Relaxed crystal structures

Ta3WMo (C2/m), relaxed in r2SCAN:
{"group": "C2/m", "cell": {"a": 13.313, "b": 4.563, "c": 5.648, "beta": 97.82}, "sites": [["Ta", "4i", 0.0063, 0, 0.2514], ["Ta", "4i", 0.2017, 0, 0.6501], ["Ta", "4i", 0.3948, 0, 0.0451], ["W", "4i", 0.4037, 0, 0.5459], ["Mo", "4i", 0.1993, 0, 0.1515]]}

Ta3WMn4 (Im-3m), relaxed in r2SCAN:
{"group": "Im-3m", "cell": {"a": 6.056}, "sites": [["W", "2a", 0, 0, 0], ["Ta", "6b", 0, 0.5, 0.5], ["Mn", "8c", 0.25, 0.25, 0.25]]}

Ta5W2Fe6 (R-3m), relaxed in r2SCAN:
{"group": "R-3m", "cell": {"a": 4.902, "c": 27.159}, "sites": [["Ta", "3a", 0, 0, 0], ["Fe", "18h", 0.8358, 0.1642, 0.2552], ["Ta", "6c", 0, 0, 0.1659], ["Ta", "6c", 0, 0, 0.3507], ["W", "6c", 0, 0, 0.4545]]}

Ta9W3Fe14 (R3m), relaxed in r2SCAN:
{"group": "R3m", "cell": {"a": 4.87, "c": 53.28}, "sites": [["Fe", "3a", 0, 0, 0], ["Fe", "3a", 0, 0, 0.5003], ["Fe", "9b", 0.1658, 0.8342, 0.1295], ["Fe", "9b", 0.1655, 0.8345, 0.6292], ["Fe", "9b", 0.8343, 0.1657, 0.8713], ["Fe", "9b", 0.8345, 0.1655, 0.3708], ["Ta", "3a", 0, 0, 0.0837], ["Ta", "3a", 0, 0, 0.4157], ["Ta", "3a", 0, 0, 0.5843], ["Ta", "3a", 0, 0, 0.9162], ["Ta", "3a", 0, 0, 0.1756], ["Ta", "3a", 0, 0, 0.325], ["Ta", "3a", 0, 0, 0.6752], ["Ta", "3a", 0, 0, 0.8262], ["W", "3a", 0, 0, 0.2273], ["W", "3a", 0, 0, 0.2732], ["W", "3a", 0, 0, 0.7261], ["Ta", "3a", 0, 0, 0.7733]]}
